Relaxed structures: amorphous SiO2/HfO2 with an oxide layer of 75% Ti and 25% Cs

Each slab has the added oxide between SiO2 below and HfO2 above. Learned potentials melted, quenched and relaxed it. DFT then relaxed only its middle, for up to 12 steps.

A slab (Cs2Hf24O109Si24Ti6), relaxed in r2SCAN:
165
Lattice="10.5 0 0 0 10.5 0 0 0 29" pbc="T T F"
O 1.002 2.716 5.141
O 2.104 0.169 5.204
O 2.278 7.878 5.163
O 9.487 4.816 5.259
O 1.642 5.239 5.27
O 3.65 2.209 5.407
O 10.461 9.365 5.466
Si 0.465 4.179 5.684
Si 1.547 9.244 5.745
Si 2.14 1.703 5.756
O 4.192 6.049 5.848
O 9.032 7.354 5.849
O 7.857 9.764 5.812
O 6.905 5.936 5.907
Si 2.596 6.413 5.868
O 5.622 3.816 6.005
Si 8.516 5.862 6.12
O 6.033 1.217 6.178
Si 9.152 8.893 6.277
Si 4.952 2.414 6.354
Si 5.515 5.344 6.521
Si 6.982 0.121 6.88
O 0.287 3.91 7.274
O 1.738 9.137 7.348
O 2.01 1.713 7.392
O 2.138 6.531 7.423
O 8.753 5.523 7.684
O 6.092 9.52 7.71
O 8.085 0.843 7.864
O 4.447 2.524 7.905
O 9.304 9.105 7.913
O 5.449 5.414 8.157
Si 2.284 7.912 8.245
O 3.814 0.083 8.272
Si 3.244 1.565 8.434
Si 9.769 4.477 8.374
O 3.886 8.082 8.494
Si 4.805 9.402 8.681
Si 9.001 10.402 8.864
O 8.898 3.375 9.166
O 0.083 5.368 9.428
O 1.349 7.845 9.524
O 10.377 0.367 9.652
Si 5.389 5.329 9.8
O 2.976 1.857 9.971
O 7.984 10.215 10.129
O 6.78 4.6 10.31
O 5.136 9.288 10.266
O 4.039 4.617 10.383
O 5.394 6.781 10.5
Si 8.112 3.716 10.554
Si 0.224 5.157 11.011
Si 1.465 7.869 11.127
O 7.691 2.287 11.159
O 1.488 4.206 11.228
Si 0.254 0.185 11.269
Si 4.677 8.047 11.272
Si 7.939 0.71 11.436
O 3.042 7.967 11.404
O 9.245 4.539 11.476
Si 2.995 1.563 11.572
O 0.61 9.145 11.623
Si 3.051 4.422 11.692
O 0.574 6.604 11.68
O 1.474 1.067 11.81
O 4.133 0.534 12.054
O 9.415 0.562 12.106
Cs 8.123 7.583 12.184
O 6.787 0.116 12.349
O 3.355 2.95 12.327
O 5.294 8.133 12.732
O 3.11 5.557 12.797
Si 5.419 0.626 13.082
O 5.68 2.111 13.598
O 5.11 4.611 14.243
O 5.187 10.208 14.366
Ti 3.699 5.525 14.627
Ti 5.257 8.449 14.684
Ti 4.379 2.823 14.76
O 3.575 7.506 14.808
O 2.991 1.602 14.891
O 6.994 7.789 14.87
Cs 7.954 3.654 15.229
O 2.793 4.086 15.298
O 0.053 2.522 16.125
Hf 1.911 2.439 16.318
Ti 8.101 7.706 16.335
O 5.015 2.788 16.395
O 9.341 6.407 16.369
O 4.676 6.049 16.491
O 4.946 8.835 16.54
O 9.13 9.127 16.615
Ti 3.28 7.558 16.748
O 1.865 6.449 16.9
O 2.501 8.994 17.622
O 6.965 7.413 17.805
O 1.139 0.979 17.924
O 1.455 3.882 17.903
Hf 0.113 5.964 17.884
O 3.741 1.013 17.975
O 9.021 0.96 18.024
O 6.542 4.374 18.048
O 9.329 4.325 18.063
Hf 10.263 9.806 18.131
O 6.227 0.853 18.152
Ti 5.344 5.922 18.155
Hf 4.834 9.796 18.308
Hf 10.201 2.567 18.351
Hf 5.079 2.656 18.429
O 0.311 7.874 18.479
O 4.125 4.608 18.703
O 4.042 7.332 18.667
Hf 2.183 8.049 19.485
O 8.807 9.503 19.547
Hf 7.651 0.837 19.552
Hf 2.418 0.854 19.588
Hf 2.426 4.187 19.645
Hf 7.848 4.444 19.574
O 8.973 6.233 19.574
Hf 7.701 7.785 19.666
O 1.447 6.027 19.849
O 3.587 2.521 19.914
O 8.787 2.616 19.86
O 6.265 9.487 19.929
O 3.545 9.676 19.892
O 6.339 6.123 20.033
O 0.997 9.762 20
O 1.007 2.585 20.053
O 6.323 2.615 20.05
O 2.191 0.861 21.701
O 7.437 0.857 21.689
O 2.194 4.359 21.708
O 7.441 4.364 21.691
O 2.191 7.854 21.701
O 7.439 7.856 21.696
O 4.911 0.85 21.889
O 10.166 0.86 21.891
O 4.916 4.353 21.898
O 10.167 4.356 21.895
O 4.914 7.85 21.895
O 10.165 7.857 21.889
Hf 0.784 2.608 22.189
Hf 6.027 2.602 22.173
Hf 0.785 6.107 22.186
Hf 6.033 6.103 22.183
Hf 0.782 9.607 22.18
Hf 6.028 9.602 22.178
Hf 3.446 0.849 23.286
Hf 8.694 0.856 23.275
Hf 3.449 4.35 23.291
Hf 8.694 4.356 23.278
Hf 3.446 7.848 23.286
Hf 8.697 7.857 23.278
O 7.402 2.609 23.64
O 7.402 9.612 23.647
O 2.155 2.601 23.664
O 4.598 2.596 23.708
O 9.842 2.605 23.71
O 2.154 6.108 23.663
O 4.598 6.098 23.713
O 7.404 6.108 23.657
O 9.844 6.108 23.704
O 2.155 9.606 23.652
O 4.598 9.599 23.711
O 9.844 9.607 23.703

A slab (Cs2Hf24O109Si24Ti6), relaxed in r2SCAN:
165
Lattice="10.5 0 0 0 10.5 0 0 0 29" pbc="T T F"
O 3.56 4.599 5.032
O 1.228 3.155 5.235
O 6.222 5.467 5.286
O 5.62 2.829 5.359
O 1.014 5.761 5.385
O 0.452 0.403 5.63
O 6.392 0.08 5.743
Si 5.069 4.354 5.679
Si 2.032 4.522 5.684
O 8.871 6.285 5.7
O 6.923 8.059 5.808
O 0.21 8.219 5.89
Si 7.275 6.494 6.041
Si 0.953 1.858 6.196
Si 10.4 6.647 6.186
Si 6.131 1.59 6.31
Si 7.186 9.444 6.622
Si 10.399 9.663 6.562
O 8.786 9.761 6.733
O 2.431 1.623 6.806
O 7.603 1.926 6.87
O 10.278 2.245 7.25
O 4.848 4.446 7.285
O 2.263 4.556 7.296
O 5.017 1.381 7.464
O 8.531 4.134 7.625
O 7.056 6.276 7.633
Si 8.781 2.547 7.757
O 0.083 6.417 7.796
Si 3.51 1.493 7.998
O 0.661 9.747 8.008
O 6.623 9.384 8.157
Si 3.548 4.322 8.255
Si 7.683 5.137 8.564
O 3.064 0.186 8.807
O 3.448 2.837 8.902
O 8.72 1.896 9.205
Si 1.61 10.112 9.266
Si 10.25 6.412 9.36
O 3.537 5.326 9.49
O 9.013 5.395 9.493
O 6.581 4.647 9.66
Si 6.344 9.512 9.788
O 9.571 7.718 10.038
O 2.104 8.783 10.03
O 1.091 6.057 10.139
O 4.805 9.135 10.226
O 6.785 0.523 10.349
O 0.94 0.709 10.252
Si 8.036 1.581 10.619
O 7.202 8.444 10.63
Si 2.56 5.749 10.72
Si 3.437 8.597 10.961
Si 8.387 7.498 11.167
O 7.688 3.017 11.27
Si 7.031 4.552 11.264
O 3.36 7.021 11.338
O 7.81 5.992 11.495
O 9.158 0.886 11.567
Si 0.282 1.042 11.714
O 2.306 4.562 11.778
O 0.676 2.547 12.191
Cs 4.174 2.137 12.347
O 3.213 9.459 12.313
O 6.075 4.416 12.533
O 9.034 7.911 12.577
O 0.742 10.349 12.719
Si 1.139 4.021 12.838
O 10.455 5.126 13.001
Si 2.069 9.71 13.472
Ti 9.377 6.499 13.755
O 1.93 3.809 14.208
O 2.643 0.467 14.309
O 7.826 5.936 14.263
O 1.803 8.417 14.388
Hf 6.934 4.14 14.472
Cs 8.518 10.183 14.481
O 8.263 2.787 14.585
O 5.294 3.122 15.049
O 9.865 7.542 15.166
Si 2.388 0.671 15.919
Ti 1.005 7.549 15.924
O 10.465 3.099 15.999
Ti 1.555 3.861 16.073
O 2.879 2.227 16.209
O 0.84 0.399 16.28
O 0.946 5.697 16.337
O 7.449 4.346 16.446
Ti 8.648 2.807 16.493
Ti 4.557 3.13 16.641
O 3.433 10.184 16.644
O 7.479 1.359 16.705
O 3.587 4.665 16.666
O 1.061 8.501 17.4
O 5.155 1.753 18.002
O 1.571 3.693 18.031
O 5.58 4.177 18.148
O 8.959 9.442 18.14
Hf 0.287 0.017 18.236
O 9.384 1.531 18.161
O 9.143 4.05 18.154
O 9.091 6.564 18.265
O 5.682 6.755 18.316
O 5.768 9.543 18.273
Hf 7.417 0.192 18.37
Hf 4.004 0.096 18.493
Hf 7.4 5.299 18.456
O 2.164 6.351 18.489
O 2.098 0.929 18.578
Hf 0.319 5.319 18.559
Hf 4.007 5.505 18.584
Hf 1.985 2.61 19.744
Ti 5.766 8.043 19.733
Hf 9.079 8.004 19.715
O 3.737 8.986 19.652
Hf 5.523 2.805 19.766
Hf 9.177 2.756 19.796
O 3.71 3.878 19.789
Hf 2.044 7.884 19.795
O 0.428 9.136 19.812
O 7.342 3.902 19.919
O 7.281 1.37 20.026
O 7.315 9.054 20.045
O 0.324 3.948 20.118
O 0.265 1.366 20.229
O 3.957 1.364 20.238
O 0.29 6.619 20.209
O 7.337 6.607 20.171
O 3.941 6.616 20.278
O 2.083 2.512 21.864
O 5.585 2.516 21.861
O 9.076 2.519 21.865
O 2.099 7.762 21.857
O 5.592 7.765 21.857
O 9.084 7.766 21.864
O 2.091 5.234 22.057
O 5.591 5.237 22.059
O 9.091 5.24 22.067
O 2.087 10.486 22.053
O 5.591 10.49 22.052
O 9.089 10.489 22.055
Hf 0.338 1.102 22.346
Hf 3.839 1.104 22.342
Hf 7.339 1.108 22.344
Hf 0.343 6.35 22.347
Hf 3.842 6.353 22.343
Hf 7.339 6.356 22.349
Hf 2.089 3.766 23.449
Hf 5.588 3.766 23.449
Hf 2.093 9.015 23.442
Hf 5.592 9.018 23.442
Hf 9.09 9.019 23.447
Hf 9.086 3.767 23.454
O 0.333 2.47 23.82
O 3.838 2.473 23.816
O 7.332 2.474 23.822
O 0.348 7.721 23.814
O 3.846 7.723 23.815
O 7.336 7.725 23.821
O 0.343 4.912 23.879
O 3.837 4.916 23.875
O 7.337 4.917 23.879
O 0.341 10.162 23.872
O 3.84 10.165 23.867
O 7.342 10.168 23.869

A slab (Cs2Hf24O109Si24Ti6), relaxed in r2SCAN:
165
Lattice="10.5 0 0 0 10.5 0 0 0 29" pbc="T T F"
O 8.038 7.598 5.11
O 9.515 9.741 5.133
O 1.297 8.131 5.196
O 1.614 5.299 5.313
O 1.598 0.231 5.36
O 8.597 4.931 5.496
O 2.584 2.646 5.61
O 6.602 9.758 5.589
Si 8.099 9.102 5.74
Si 0.568 9.525 5.693
Si 1.216 6.733 6.036
O 4.185 0.449 6.071
O 0.085 3.268 6.108
Si 1.607 3.85 6.118
Si 8.619 6.443 6.074
Si 2.69 1.112 6.193
O 10.165 6.702 6.476
Si 9.147 3.828 6.571
O 7.977 2.748 6.737
Si 5.559 10.349 6.729
O 0.426 9.484 7.32
O 7.773 6.522 7.447
O 2.138 6.81 7.372
O 8.351 9.051 7.352
O 6.371 1.012 7.476
O 2.039 4.202 7.636
O 2.243 1.185 7.762
O 9.152 0.88 7.937
Si 7.746 1.691 7.933
O 5.19 9.317 7.961
O 9.245 4.48 8.08
Si 9.56 9.828 8.107
Si 2.451 5.575 8.384
Si 8.066 5.465 8.627
O 4.051 5.562 8.63
O 6.657 4.666 8.707
Si 2.913 0.891 9.234
O 4.55 0.752 9.284
O 7.337 2.236 9.41
Si 5.422 9.877 9.433
Si 5.345 5.205 9.584
O 9.434 9.326 9.65
O 1.5 5.737 9.691
O 6.951 10.118 9.812
O 2.376 9.978 9.88
O 8.459 5.959 10.078
O 5.11 3.786 10.327
O 2.872 2.024 10.408
O 4.713 8.889 10.488
Si 6.414 2.818 10.608
O 5.813 6.308 10.725
Si 8.194 9.577 10.711
Si 3.298 9.379 11.121
Si 0.92 5.373 11.169
O 10.031 4.515 11.381
Si 8.496 4.969 11.39
O 7.528 3.663 11.454
O 7.59 8.28 11.473
O 5.578 1.776 11.564
O 8.691 0.253 11.704
Si 3.921 1.667 11.665
O 2.004 4.375 11.791
O 2.697 8.15 11.925
O 0.57 6.735 11.969
Si 6.68 7.018 11.986
O 3.637 0.125 12.094
O 0.766 1.964 12.42
O 0.456 9.38 12.434
O 7.843 5.934 12.514
Ti 10.196 0.491 12.744
Si 1.276 7.999 12.704
Si 1.834 3.13 12.831
O 3.384 2.571 12.887
O 5.854 7.322 13.324
O 1.45 3.808 14.22
O 1.385 7.746 14.264
O 9.523 0.511 14.408
Cs 5.825 3.582 14.463
O 1.703 0.687 14.992
Cs 9.001 7.215 15.216
Ti 5.415 7.372 15.216
O 3.655 6.874 15.381
Ti 0.189 0.532 15.831
Ti 2.321 7.973 15.882
O 3.308 9.448 15.911
O 3.255 2.581 15.982
Ti 1.673 3.767 16.017
O 6.053 8.846 16.032
O 6.161 5.987 16.072
Ti 3.128 0.806 16.349
O 1.056 5.474 16.341
O 0.544 9.25 16.318
O 0.424 2.437 16.391
O 4.568 0.72 17.664
O 9.957 0.509 17.93
O 1.993 0.623 17.873
O 2.046 7.623 17.873
O 7.082 0.55 18.018
O 7.2 3.897 17.993
O 4.726 3.992 17.991
O 4.734 7.454 17.976
O 1.975 3.867 18.079
O 10.008 7.448 18.089
O 7.257 7.512 18.06
Hf 5.966 9.161 18.066
O 9.96 4.037 18.177
Hf 5.912 5.737 18.186
Hf 0.61 5.722 18.342
Hf 5.891 2.293 18.394
Hf 0.547 9.187 18.353
Hf 0.499 2.297 18.482
Hf 3.283 0.522 19.544
Hf 8.435 0.463 19.531
Hf 3.355 4.031 19.542
Hf 3.364 7.528 19.485
O 4.424 9.352 19.536
Hf 8.482 4.037 19.568
Hf 8.528 7.481 19.582
O 4.422 5.766 19.737
O 4.413 2.219 19.802
O 9.608 9.278 19.784
O 9.539 2.202 19.85
O 7.096 5.72 19.942
O 1.914 5.799 19.92
O 9.626 5.758 19.871
O 1.894 9.306 19.938
O 1.858 2.176 20.02
O 7.061 2.246 20.024
O 7.094 9.266 19.952
O 3 0.503 21.655
O 8.25 0.503 21.66
O 2.997 4.003 21.657
O 8.25 4.002 21.661
O 3 7.503 21.654
O 8.252 7.502 21.66
O 0.471 0.503 21.848
O 5.722 0.503 21.852
O 0.47 4.003 21.852
O 5.72 4.001 21.851
O 0.471 7.503 21.851
O 5.724 7.502 21.851
Hf 1.586 2.254 22.139
Hf 6.838 2.253 22.144
Hf 1.585 5.754 22.138
Hf 6.837 5.751 22.142
Hf 1.587 9.253 22.136
Hf 6.838 9.252 22.141
Hf 4.25 0.501 23.241
Hf 9.503 0.501 23.243
Hf 4.249 4 23.242
Hf 9.5 4.002 23.245
Hf 4.25 7.501 23.239
Hf 9.501 7.502 23.244
O 2.955 2.254 23.614
O 8.206 2.255 23.619
O 2.954 5.757 23.613
O 8.204 5.754 23.618
O 2.955 9.256 23.611
O 8.206 9.255 23.617
O 0.148 2.251 23.665
O 5.397 2.252 23.669
O 0.147 5.753 23.666
O 5.395 5.75 23.664
O 0.148 9.253 23.664
O 5.397 9.251 23.664

A slab (Cs2Hf24O109Si24Ti6), relaxed in r2SCAN:
165
Lattice="10.5 0 0 0 10.5 0 0 0 30" pbc="T T F"
O 6.117 7.909 5.548
O 3.55 8.438 5.487
O 8.722 7.001 5.719
O 0.806 8.001 5.681
O 2.307 5.9 5.928
O 5.354 0.035 6.146
Si 2.321 7.546 6.109
O 6.654 5.325 6.189
Si 4.986 8.916 6.173
Si 7.18 6.887 6.279
O 6.625 2.439 6.55
Si 10.06 7.42 6.585
O 7.717 10.283 7.014
Si 6.469 0.862 7.071
O 0.992 3.598 7.122
Si 6.401 3.985 7.132
Si 1.484 5.181 7.176
O 0.138 6.085 7.346
O 9.618 8.591 7.637
O 4.889 4.062 7.701
O 2.421 7.739 7.724
O 7.299 7.582 7.764
O 4.834 8.659 7.78
Si 8.091 9.01 8.002
O 7.447 4.266 8.331
O 2.571 5.163 8.402
Si 1.266 2.675 8.457
O 0.709 1.144 8.569
O 2.889 2.609 8.648
Si 3.432 8.661 8.574
O 2.777 10.134 8.566
O 6.251 1.048 8.695
Si 3.678 4.028 8.768
Si 1.493 0.025 9.445
O 8.222 9.39 9.545
O 0.644 3.518 9.716
O 0.543 9.244 9.677
Si 7.306 4.164 9.974
O 3.707 8.039 9.971
Si 6.033 1.331 10.292
O 4.083 4.311 10.324
O 6.484 2.86 10.425
Si 9.601 9.323 10.407
O 8.763 4.056 10.621
O 4.481 1.16 10.689
O 6.416 5.348 10.686
O 2.031 0.489 10.903
O 9.598 0.323 11.025
Si 10.31 3.88 11.047
O 6.199 8.118 11.229
O 9.485 7.945 11.265
Si 4.585 8.07 11.306
Si 4.938 5.168 11.407
O 6.81 0.52 11.459
Si 3.457 0.405 11.688
O 0.203 5.353 11.683
O 4.211 6.573 11.794
O 4.03 9.407 12.031
O 0.045 2.615 12.093
Si 10.018 6.729 12.295
Si 10.03 1.069 12.396
Ti 7.307 7.703 12.652
O 5.069 4.619 12.95
O 8.56 6.346 12.884
Si 7.321 0.407 12.996
O 3.24 1.051 13.146
O 8.639 1.341 13.204
O 0.347 10.413 13.172
O 7.735 9.357 13.275
O 0.468 7.476 13.359
O 6.073 7.046 13.754
O 6.286 0.956 14.095
Si 5.242 5.697 14.206
Ti 0.862 9.028 14.339
O 2.71 8.841 14.412
Ti 3.193 0.172 14.761
O 3.919 6.352 14.907
O 1.496 0.316 15.319
O 6.036 4.938 15.367
O 5.031 9.606 15.378
Cs 8.592 3.281 15.538
Cs 2.514 3.742 15.547
Si 5.7 0.625 15.598
O 4.259 1.383 15.71
Ti 4.168 7.976 15.873
O 10.487 8.76 15.956
O 8.22 6.379 16.116
O 6.749 0.938 16.731
Ti 6.638 5.779 16.957
O 2.986 8.555 16.999
Ti 0.59 0.096 17.051
O 9.513 0.873 17.103
O 5.499 7.32 17.129
Hf 9.292 7.537 17.244
O 1.749 1.322 17.565
O 6.259 4.363 17.938
O 10.47 6.206 17.979
O 8.127 9.074 18.023
Hf 7.96 0.632 18.404
O 2.557 3.845 18.373
O 7.692 6.616 18.608
O 0.736 9.554 18.64
O 7.932 2.676 18.916
O 2.51 6.624 18.957
Hf 6.392 8.222 19.021
Hf 2.609 8.7 19.036
O 6.154 10.216 19.142
Hf 1.147 5.001 19.168
O 3.401 0.034 19.325
Hf 2.348 2.049 19.285
O 0.435 2.989 19.418
Hf 6.094 3.462 19.765
O 4.418 2.219 19.887
O 4.501 8.113 19.862
O 9.278 0.785 20.04
O 5.06 5.055 20.252
Hf 9.214 3.013 20.426
O 9.944 4.971 20.431
O 9.751 8.099 20.377
Hf 3.676 6.266 20.546
Hf 8.657 6.501 20.456
Hf 4.943 0.387 20.575
Hf 0.096 9.886 20.658
O 7.506 4.523 20.849
O 7.093 7.963 20.838
O 1.495 1.052 20.902
O 6.638 1.507 20.919
O 2.146 4.958 20.929
O 1.844 8.524 20.901
O 3.314 3.036 22.53
O 8.563 3.033 22.528
O 3.315 6.525 22.528
O 8.563 6.53 22.528
O 3.317 10.026 22.524
O 8.569 10.028 22.528
O 0.784 3.028 22.719
O 6.034 3.03 22.722
O 0.785 6.527 22.719
O 6.035 6.528 22.724
O 0.789 10.029 22.726
O 6.04 10.027 22.716
Hf 1.901 1.28 23.009
Hf 7.152 1.28 23.004
Hf 1.904 4.779 23.011
Hf 7.153 4.779 23.011
Hf 1.904 8.277 23.006
Hf 7.155 8.278 23.01
Hf 4.566 3.028 24.115
Hf 9.815 3.029 24.113
Hf 4.566 6.526 24.116
Hf 9.817 6.528 24.113
Hf 4.569 10.026 24.108
Hf 9.816 10.027 24.115
O 0.46 1.28 24.538
O 3.269 1.281 24.48
O 5.711 1.276 24.529
O 8.517 1.282 24.481
O 0.464 4.776 24.536
O 3.27 4.786 24.489
O 5.714 4.775 24.54
O 8.521 4.786 24.486
O 0.466 8.276 24.536
O 3.273 8.279 24.478
O 5.716 8.28 24.537
O 8.523 8.28 24.485

A slab (Cs2Hf24O109Si24Ti6), relaxed in r2SCAN:
165
Lattice="10.5 0 0 0 10.5 0 0 0 29" pbc="T T F"
O 10.174 3.996 5.069
O 0.719 6.55 5.137
O 10.313 9.225 5.23
O 7.575 3.194 5.371
O 2.319 4.42 5.448
O 6.128 1.006 5.547
O 9.475 1.37 5.461
O 4.923 3.544 5.722
Si 0.816 5 5.702
Si 9.132 2.937 5.778
Si 0.765 8.012 5.841
O 2.261 8.677 5.901
Si 6.217 2.586 6.048
O 4.152 6.164 5.99
Si 10.264 0.127 6.114
O 5.412 8.695 6.124
Si 3.755 4.588 6.221
O 3.888 0.28 6.301
O 1.303 0.606 6.33
Si 5.433 10.312 6.442
Si 2.505 10.096 6.703
Si 4.936 7.294 6.867
O 0.504 5.069 7.3
O 6.242 6.45 7.314
O 9.269 3.171 7.382
O 0.287 7.834 7.385
O 9.679 10.195 7.577
O 6.409 2.52 7.674
O 8.171 8.088 7.735
O 3.454 4.271 7.784
O 6.099 10.469 7.925
Si 9.619 8.668 8.135
Si 9.75 4.507 8.167
O 4.032 7.667 8.171
O 8.523 5.543 8.293
Si 7.463 6.754 8.306
O 2.544 9.824 8.295
Si 6.594 1.3 8.735
O 2.083 6.529 8.939
Si 2.677 8.151 8.865
Si 2.792 5.016 9.144
O 8.12 1.083 9.273
O 10.118 8.617 9.643
O 9.959 4.319 9.743
O 1.874 3.815 9.81
O 7.029 6.943 9.871
O 5.697 1.587 10.04
O 3.896 5.303 10.327
O 2.617 8.629 10.379
O 10.327 1.961 10.596
Si 0.495 3.474 10.635
Si 8.905 1.178 10.698
Si 9.836 8.769 11.222
Si 7.362 7.255 11.447
O 9.22 10.247 11.404
Si 6.137 1.67 11.596
O 8.973 7.484 11.623
O 7.775 1.797 11.708
Si 3.878 6.107 11.737
O 4.764 7.435 11.707
Si 2.169 8.266 11.864
O 6.865 8.754 11.878
O 2.376 6.679 12.134
O 0.655 8.696 12.134
O 0.575 3.886 12.195
O 5.615 3.029 12.261
O 5.496 0.438 12.397
O 6.979 6.123 12.555
Ti 5.219 9.103 12.555
O 3.115 9.235 12.779
O 3.036 2.76 12.969
O 4.291 5.12 12.966
Si 4.446 3.508 13.236
Ti 1.529 3.439 13.739
O 5.149 8.909 14.337
Ti 6.927 6.138 14.416
Cs 8.337 0.488 14.513
O 0.833 2.089 14.705
Ti 3.137 9.471 14.672
O 4.819 3.41 14.814
O 2.193 4.637 14.942
O 7.568 7.705 14.928
O 1.357 9.701 14.978
O 7.989 4.83 15.068
O 3.454 0.588 15.416
O 5.481 6.248 15.64
O 3.128 7.896 15.696
Hf 3.926 4.846 15.915
Hf 1.377 0.82 16.125
Cs 10.265 7.235 16.238
Hf 6.181 8.447 16.313
Ti 7.99 3.671 16.518
O 5.912 10.382 16.468
O 6.577 2.564 16.683
O 9.645 2.989 16.726
Hf 4.821 1.527 16.948
O 10.396 0.006 17.228
Si 3.205 7.624 17.269
O 3.961 3.68 17.51
O 3.154 6.023 17.471
O 2.694 1.206 17.648
O 7.558 8.158 17.689
O 4.672 8.14 17.788
O 8.188 4.645 18.074
O 2.093 8.34 18.137
O 8.493 1.451 18.691
Hf 9.99 3.423 18.72
O 5.001 1.125 18.848
O 1.109 4.622 18.867
Ti 9.985 0.31 18.968
O 10.059 8.193 19.129
O 0.618 1.854 19.18
Hf 2.987 4.691 19.185
Hf 8.046 8.132 19.621
Hf 2.681 1.084 19.654
Hf 6.844 1.198 19.807
O 6.207 6.664 19.788
Hf 4.909 8.212 19.836
O 6.332 9.531 19.837
Hf 7.265 4.823 19.905
O 6.289 3.111 19.962
Hf 1.3 8.279 19.951
O 1.072 10.184 19.978
O 3.256 2.942 20.216
O 3.322 6.569 20.166
O 8.881 3.417 20.337
O 8.704 6.342 20.341
O 3.549 9.758 20.283
O 8.749 10.023 20.288
O 2.209 1.227 21.919
O 7.459 1.229 21.923
O 2.2 4.713 21.922
O 7.45 4.713 21.924
O 2.207 8.217 21.921
O 7.459 8.217 21.922
O 4.734 1.222 22.116
O 9.983 1.219 22.113
O 4.726 4.721 22.123
O 9.977 4.716 22.118
O 4.729 8.218 22.117
O 9.983 8.214 22.11
Hf 3.613 2.97 22.409
Hf 8.86 2.966 22.409
Hf 3.613 6.469 22.409
Hf 8.865 6.465 22.406
Hf 3.619 9.972 22.405
Hf 8.87 9.966 22.404
Hf 0.95 1.218 23.501
Hf 6.201 1.222 23.506
Hf 0.945 4.714 23.505
Hf 6.197 4.719 23.509
Hf 0.949 8.214 23.501
Hf 6.199 8.219 23.503
O 2.237 2.968 23.879
O 5.046 2.97 23.938
O 7.487 2.97 23.884
O 10.295 2.966 23.935
O 2.237 6.467 23.876
O 5.048 6.473 23.939
O 7.489 6.467 23.874
O 10.298 6.467 23.934
O 2.241 9.97 23.87
O 5.053 9.97 23.931
O 7.492 9.971 23.87
O 10.302 9.964 23.928
